Relaxed surfaces of AlMn3Si4La3SrB12 (P1)

Miller indices refer to the conventional cell with roughly a = 5.9 Å, b = 9.9 Å, c = 5.9 Å, alpha = 90.0°, beta = 90.0°, gamma = 107.3°. A slab's termination, or an adsorbate's site, needn't be the most stable one. Unless it was free, the lattice is the bulk crystal's, which may come from another functional.

A (010) slab (2 Al, 24 B, 6 La, 6 Mn, 8 Si and 2 Sr atoms, net moment 0.6 μB), relaxed in r2SCAN with the first 22 atoms held:
48
Lattice="5.8982 0 0 0.0027 5.8999 0 0 0 33.1823" pbc="T T F"
B 1.484 1.457 12.699
B 4.417 4.42 12.707
B 0.591 0.582 13.962
B 2.358 0.582 13.968
B 0.593 2.345 13.955
B 2.357 2.346 13.971
B 3.544 3.531 13.976
B 5.306 3.53 13.958
B 3.543 5.296 13.971
B 5.308 5.296 13.966
B 1.467 1.458 15.222
B 4.433 4.418 15.228
Sr 4.428 1.459 15.911
La 1.471 4.417 15.882
Si 1.504 1.497 17.271
Si 4.396 4.381 17.279
Mn 0.009 2.939 18.693
Mn 2.949 2.935 18.699
Al 0.017 5.881 18.693
Mn 2.938 5.881 18.692
Si 4.4 1.482 20.108
Si 1.504 4.376 20.12
Si 4.461 1.498 8.069
Si 1.437 4.376 8.062
Al 2.95 5.886 9.199
Mn 2.95 2.942 9.258
Mn 5.897 2.94 9.296
Mn 0.004 5.886 9.263
Si 1.457 1.484 10.678
Si 4.444 4.394 10.684
La 4.416 1.456 12.005
La 1.483 4.421 12.005
La 1.47 1.449 21.509
La 4.428 4.408 21.5
B 4.431 1.449 22.158
B 1.469 4.413 22.164
B 3.542 0.574 23.435
B 5.303 0.573 23.438
B 3.544 2.337 23.426
B 5.303 2.337 23.436
B 0.594 3.525 23.438
B 2.356 3.525 23.428
B 0.594 5.285 23.44
B 2.358 5.285 23.438
B 4.421 1.456 24.725
B 1.477 4.403 24.729
La 4.424 4.405 25.201
Sr 1.474 1.456 25.341
